Relaxed point defects in CsYCdS3 (Cmcm)

Each is one defect in a periodic cell, named by the atoms that it adds and removes. Nearby atoms may have rearranged, and its site needn't be the most stable one. Unless it was free, the lattice is the bulk crystal's, which may come from another functional.

P in place of one S atom (Cd8Cs8PS23Y8, charge -1), relaxed in r2SCAN+rVV10:
48
Lattice="6.1715 7.6611 0 4.1144 0 10.7263 10.2859 -7.6611 0" pbc="T T T"
Y 4.101 -0.007 0.012
Y 12.363 -0.028 0
Y 10.284 -7.626 0.069
S 6.17 -1.816 0.463
S 10.267 -1.82 0.469
S 14.384 -1.822 0.473
S 8.256 5.85 0.469
P 10.291 -6.705 2.68
Cs 8.192 -4.009 2.676
Cs 12.395 -3.982 2.678
Cd 6.172 -0.7 2.68
Cd 10.281 -0.708 2.681
Cd 1.953 -0.615 2.68
Cd 14.51 -0.616 2.68
S 4.131 0.823 2.676
S 8.228 0.835 2.681
S 12.324 0.815 2.684
Cs 6.17 3.677 2.682
Cs 10.275 3.665 2.676
S 6.184 -1.818 4.891
S 10.278 -1.817 4.896
S 14.378 -1.81 4.895
S 8.255 5.84 4.884
Y 12.356 -0.013 5.347
Y 16.461 0.033 5.289
Y 4.1 -0.021 5.36
Y 8.231 -0.007 5.363
S 6.18 1.795 5.824
S 10.284 1.804 5.836
S 12.371 -5.851 5.862
S 14.37 1.816 5.868
Cs 10.285 -3.676 8.034
Cs 14.4 -3.667 8.037
S 8.239 -0.852 8.037
Cd 18.516 0.647 8.046
Cd 6.169 0.669 8.035
Cd 10.289 0.684 8.043
Cd 14.408 0.66 8.049
Cs 8.228 4.017 8.032
S 10.298 6.805 8.025
S 12.336 -0.856 8.05
S 16.451 -0.862 8.058
Cs 12.341 4.005 8.077
S 12.318 -5.845 10.227
S 6.206 1.818 10.219
S 10.294 1.803 10.253
S 14.399 1.789 10.262
Y 12.342 -0.01 10.724

P in place of one S atom (Cd8Cs8PS23Y8, charge +1), relaxed in r2SCAN+rVV10:
48
Lattice="6.1715 7.6611 0 4.1144 0 10.7263 10.2859 -7.6611 0" pbc="T T T"
Y 7.79 -0.101 0.004
Y 0.103 0.038 0.013
Y 12.781 -0.002 0.038
P 10.305 -1.219 0.157
S 5.976 -1.949 0.498
S 14.568 -1.858 0.546
S 8.212 5.833 0.477
Cd 10.285 -0.704 2.591
S 10.333 -6.783 2.706
Cd 6.071 -0.777 2.712
Cd 2.056 -0.719 2.702
S 4.092 0.828 2.673
S 8.111 0.769 2.656
S 12.425 0.837 2.695
Cs 6.187 3.628 2.741
Cs 8.226 -4.015 2.835
Cs 12.408 -3.983 2.763
Cd 14.489 -0.685 2.758
Cs 10.227 3.579 2.77
S 10.285 -1.784 4.821
S 6.138 -1.833 4.932
S 8.233 5.869 4.921
S 14.432 -1.764 4.965
Y 8.197 -0.003 5.32
Y 12.32 0.023 5.343
Y 4.114 0.017 5.367
Y 16.509 0.041 5.39
S 12.379 -5.79 5.804
S 6.17 1.818 5.81
S 10.249 1.822 5.78
S 14.395 1.82 5.931
Cs 10.272 -3.636 7.877
Cd 12.44 -6.841 8.028
Cs 14.454 -3.58 7.959
S 8.189 -0.845 8.024
S 12.225 -0.831 8.011
Cd 14.394 0.524 8.035
Cd 6.177 0.737 8.025
Cd 10.197 0.732 7.986
Cs 8.225 4.042 8.001
Cs 12.287 4.011 7.97
S 16.602 -0.763 8.057
S 10.302 6.863 8.061
S 10.173 1.844 10.217
S 6.188 1.858 10.25
S 12.486 -5.729 10.26
S 14.383 1.023 10.519
Y 8.127 -0.003 10.715

P in place of one S atom (Cd8Cs8PS23Y8, charge +3), loosely relaxed in r2SCAN+rVV10:
48
Lattice="6.1715 7.6611 0 4.1144 0 10.7263 10.2859 -7.6611 0" pbc="T T T"
Y 4.01 0.109 0.019
Y 8.144 0.833 0.201
S 14.348 -1.773 0.39
S 8.321 5.831 0.473
S 6.552 -1.745 0.566
Cd 10.068 -0.722 2.335
S 12.248 0.703 2.549
Cd 14.427 -0.782 2.637
Cs 12.379 -4.095 2.687
S 4.155 0.758 2.675
S 16.456 0.762 2.682
Cd 8.234 6.897 2.712
Cd 6.295 -0.562 2.807
S 8.279 1.045 2.841
Cs 6.108 3.705 2.83
Cs 8.211 -4.173 2.937
Cs 10.387 3.739 2.873
S 10.267 -1.844 4.591
S 6.256 -1.83 4.918
S 14.346 -1.835 4.885
S 8.233 5.812 4.929
Y 12.304 -0.062 5.095
Y 4.14 -0.062 5.379
Y 16.464 -0.053 5.358
Y 8.302 -0.058 5.458
S 12.355 -5.902 5.758
S 6.24 1.727 5.821
S 14.3 1.668 5.887
S 10.422 1.657 5.979
Cs 10.336 -3.686 7.783
Cs 14.5 -3.725 7.804
Cd 12.443 -6.977 7.972
Cd 6.22 0.651 8.037
Cs 8.217 4.027 7.977
Cs 12.359 4.03 7.955
S 10.341 6.786 8.035
S 8.313 -0.889 8.132
S 16.487 -0.795 8.107
Cd 14.428 0.685 8.128
Cd 10.334 0.629 8.194
S 12.508 -0.972 8.776
S 12.537 -5.769 10.164
S 6.167 1.801 10.244
S 10.079 2.053 10.229
S 14.57 1.961 10.287
Y 16.755 0.27 10.615
P 12.711 -1.973 10.72
Y 10.352 7.582 10.711

P in place of one S atom (Cd8Cs8PS23Y8, atomic moments summing to 0.5 μB), relaxed in r2SCAN+rVV10:
48
Lattice="6.1715 7.6611 0 4.1144 0 10.7263 10.2859 -7.6611 0" pbc="T T T"
Y 0.031 0.021 0.007
Y 8.12 -0.03 0.009
Y 12.451 0.002 0.019
P 10.293 -1.832 0.353
S 6.106 -1.837 0.483
S 14.46 -1.802 0.495
S 8.217 5.849 0.483
Cd 10.287 -0.747 2.587
S 10.304 -6.791 2.694
Cs 8.209 -4.014 2.749
Cs 12.385 -4 2.701
Cd 2.053 -0.691 2.693
Cd 6.147 -0.707 2.694
Cd 14.423 -0.66 2.702
S 4.108 0.839 2.684
S 8.197 0.823 2.684
S 12.357 0.848 2.695
Cs 10.264 3.625 2.698
Cs 6.182 3.652 2.7
S 6.159 -1.805 4.911
S 10.289 -1.786 4.857
S 14.412 -1.777 4.906
S 8.225 5.863 4.903
Y 8.235 0.002 5.337
Y 4.112 0.007 5.366
Y 12.324 0.019 5.351
Y 16.47 0.027 5.378
S 12.357 -5.824 5.824
S 6.174 1.807 5.823
S 10.269 1.829 5.826
S 14.395 1.806 5.88
Cs 14.415 -3.638 7.942
Cs 10.265 -3.663 8.031
S 8.216 -0.844 8.036
S 12.295 -0.841 8.025
S 16.509 -0.812 8.041
Cd 6.179 0.706 8.038
Cd 10.256 0.701 8.028
Cd 18.548 0.736 8.04
Cs 8.226 4.022 8.049
S 10.295 6.838 8.049
Cd 14.391 0.629 8.071
Cs 12.338 3.993 8.059
S 12.389 -5.821 10.261
S 14.394 1.663 10.325
S 6.182 1.832 10.25
S 10.249 1.806 10.251
Y 8.198 -0.004 10.724

P in place of one S atom (Cd8Cs8PS23Y8, charge +2, atomic moments summing to 0.5 μB), loosely relaxed in r2SCAN+rVV10:
48
Lattice="6.1715 7.6611 0 4.1144 0 10.7263 10.2859 -7.6611 0" pbc="T T T"
S 14.316 -1.79 0.446
S 8.281 5.87 0.412
P 9.31 -2.221 0.504
S 7.211 -2.066 0.588
Cd 10.156 -0.761 2.504
Cd 6.327 -0.66 2.625
S 4.176 0.691 2.605
Cd 14.37 -0.758 2.704
S 12.255 0.715 2.654
S 16.454 0.744 2.682
S 8.256 0.992 2.708
Cs 6.113 3.672 2.748
Cd 8.22 6.872 2.683
Cs 12.339 -4.073 2.786
Cs 10.363 3.686 2.804
Cs 8.219 -4.219 3.128
S 6.233 -1.777 4.845
S 10.253 -1.771 4.813
S 14.369 -1.833 4.924
S 8.237 5.798 4.901
Y 4.122 -0.052 5.342
Y 16.462 -0.071 5.372
Y 12.314 -0.028 5.387
Y 8.252 0.064 5.364
S 12.338 -5.903 5.779
S 6.14 1.805 5.788
S 10.315 1.837 5.842
S 14.413 1.728 5.885
Cs 10.32 -3.614 7.875
Cs 14.374 -3.65 7.881
Cs 12.364 4.048 7.928
Cd 6.113 0.725 7.996
Cd 18.548 0.692 8.002
Cs 8.198 4.027 7.978
S 10.289 6.801 8.023
S 8.222 -0.768 8.097
S 16.471 -0.831 8.141
Cd 14.442 0.689 8.097
Cd 10.266 0.764 8.061
S 12.332 -0.731 8.152
S 12.45 -5.784 10.208
S 6.04 1.89 10.218
S 10.157 1.89 10.292
S 14.531 1.908 10.285
Y 7.982 0.227 10.665
Y 16.677 0.234 10.703
Y 12.337 0.494 10.723
Y 10.267 7.592 10.722
